Relaxed structures from a DFT study of Si on Ga's site next to a vacancy of In in InGaZnO4 (P2/m); Ga and Zn ordered in rows, on the In site with 6 O at a mean 2.19 Å

They can include metastable forms, forms that only their symmetry keeps from distorting, and reference structures, such as a clean host or a free molecule. Many lattices were held, and may come from another functional. Learned potentials proposed many of the starting structures, and made any amorphous part.

A supercell with the defect (23 Ga, 23 In, 96 O, 1 Si and 24 Zn atoms, charge -1, net moment 1 μB), relaxed in HSE06:
167
Lattice="-6.6269 -7.6318 8.5523 -6.6422 7.5823 -8.6074 -3.3892 -9.5682 -8.6349" pbc="T T T"
O -9.951 -1.652 -14.843
O -8.173 -2.998 -12.913
O -13.287 -5.752 -12.836
O -6.742 -5.765 -12.826
O -10.019 -5.788 -12.7
O -8.312 2.775 -12.63
In -8.414 -4.723 -11.697
In -6.777 -1.954 -11.685
In -11.64 -4.863 -11.587
In -8.342 0.841 -11.592
O -11.72 -6.821 -10.678
O -6.708 -3.893 -10.652
O -8.348 -6.736 -10.565
O -8.146 -0.912 -10.561
O -10.039 -4.092 -10.493
Zn -5.018 -6.74 -8.766
Zn -11.677 -6.741 -8.694
Zn -6.679 -3.89 -8.686
Zn -8.349 -1.038 -8.689
Ga -13.371 -9.588 -8.644
Ga -6.717 -9.57 -8.65
Ga -8.359 -6.725 -8.639
Ga -10.027 -3.896 -8.646
Ga -5.046 -1.023 -8.605
Ga -6.68 1.845 -8.587
O -13.446 -7.682 -8.412
O -6.728 -7.69 -8.394
O -8.39 -4.859 -8.353
O -10.075 -2.02 -8.369
O -6.724 3.734 -8.402
O -9.955 -7.653 -8.317
O -11.641 -4.812 -8.279
O -4.979 -4.848 -8.225
O -6.611 -1.975 -8.229
O -8.282 0.937 -8.24
O -13.334 -9.593 -6.567
O -6.731 -9.601 -6.473
O -8.318 4.759 -6.452
O -9.942 -9.558 -6.376
O -15.244 -6.903 -6.381
O -8.362 -6.776 -6.443
O -11.604 -6.714 -6.372
O -10.043 -3.915 -6.429
O -3.384 -3.896 -6.417
O -11.708 -1.054 -6.441
O -5.044 -1.018 -6.408
O -6.687 1.855 -6.427
O -4.947 4.785 -6.393
O -4.744 -6.822 -6.3
O -13.286 -3.899 -6.337
O -6.578 -3.868 -6.286
O -8.253 -0.978 -6.327
O -9.895 1.922 -6.304
Ga -14.937 -10.504 -6.187
Zn -4.967 -10.43 -6.225
Ga -9.98 -7.671 -6.154
Ga -11.642 -4.829 -6.153
Ga -8.285 0.911 -6.152
Zn -11.67 -10.527 -6.077
Ga -8.329 -10.511 -6.148
Zn -13.354 -7.677 -6.115
Zn -6.655 -7.683 -6.054
Zn -8.328 -4.824 -6.082
Ga -4.963 -4.84 -6.112
Zn -9.98 -1.969 -6.098
Ga -6.639 -1.965 -6.142
Zn -4.993 0.919 -6.053
Zn -3.354 -1.948 -6.049
Zn -6.639 3.788 -6.032
Si -3.344 -7.618 -5.814
O -5.15 -10.579 -4.216
O -8.329 -10.491 -4.204
O -9.995 -7.677 -4.221
O -13.285 -7.641 -4.158
O -3.363 -7.481 -4.199
O -5.004 -4.863 -4.187
O -11.646 -4.823 -4.208
O -13.307 -2.001 -4.237
O -6.657 -1.957 -4.19
O -8.29 0.896 -4.201
O -10.004 -13.353 -4.143
O -11.639 -10.505 -4.105
O -6.648 -7.647 -4.087
O -8.311 -4.802 -4.085
O -9.945 -1.941 -4.091
O -3.328 -1.947 -4.059
O -11.6 0.918 -4.124
O -4.967 0.924 -4.063
In -11.701 -12.427 -3.155
In -8.342 -12.405 -3.164
In -9.938 1.859 -3.154
In -10.021 -9.578 -3.075
In -11.662 -6.74 -3.099
In -8.332 -6.712 -3.09
In -13.297 -3.883 -3.086
In -9.984 -3.862 -3.085
In -6.653 -3.87 -3.101
In -3.346 -3.87 -3.055
In -11.626 -1.01 -3.143
In -8.309 -0.997 -3.064
In -4.994 -0.992 -3.07
In -1.687 -0.973 -3.102
In -6.624 1.881 -3.052
In -3.343 1.912 -3.085
In -6.687 -9.525 -2.979
In -4.993 -6.778 -2.971
O -11.712 -14.348 -2.186
O -8.307 -14.305 -2.106
O -6.711 -11.482 -2.077
O -8.405 -8.613 -2.061
O -10.011 -5.779 -2.091
O -11.654 -2.898 -2.083
O -5.018 -2.914 -2.071
O -6.658 -0.049 -2.066
O -9.999 -11.512 -1.968
O -11.636 -8.63 -1.976
O -13.272 -5.751 -1.963
O -3.378 -5.745 -2.008
O -8.304 -2.904 -1.968
O -9.99 -0.028 -1.952
O -6.676 -5.738 -1.938
O -1.687 -2.853 -1.925
O -3.313 -0.013 -1.94
O -5.235 -8.538 -1.847
Ga -8.388 -14.355 -0.21
Zn -6.7 -11.5 -0.08
Zn -8.347 -8.626 -0.08
Zn -9.988 -5.761 -0.109
Zn -11.636 -2.885 -0.087
Zn -4.987 -2.874 -0.091
Zn -6.635 -0.023 -0.079
O -9.948 -15.257 -0.048
Ga -10.015 -11.528 -0.029
Ga -5.047 -8.63 0
Ga -6.674 -5.751 -0.007
Zn -3.338 -5.728 -0.037
Ga -8.323 -2.889 -0.028
Ga -1.671 -2.863 0.003
O -8.361 -1.006 0.142
O -8.407 -12.527 0.201
O -10.061 -9.645 0.18
O -11.698 -6.771 0.176
O -6.705 -3.857 0.207
O -1.678 -0.95 0.236
O -8.275 -6.682 0.297
O -5.059 -6.714 0.258
O -9.917 -3.816 0.259
O -3.275 -3.771 0.336
O -11.622 -0.916 0.341
O -4.914 -0.936 0.297
O -6.663 -9.575 0.352
O -8.36 -2.885 2.132
O -9.916 -5.699 2.226
O -6.711 -5.749 2.153
O -8.276 -8.571 2.259
O -4.904 -2.816 2.293
Ga -6.666 -9.577 2.432
Ga -8.307 -6.681 2.428
Ga -9.963 -3.812 2.438
Zn -8.344 -12.486 2.549
Zn -4.99 -6.679 2.495
Zn -6.644 -3.808 2.508
Ga -3.272 -3.772 2.471
O -8.318 -6.69 4.364
In -6.639 -5.718 5.476
O -6.664 -7.666 6.425
Zn -6.616 -7.589 8.38
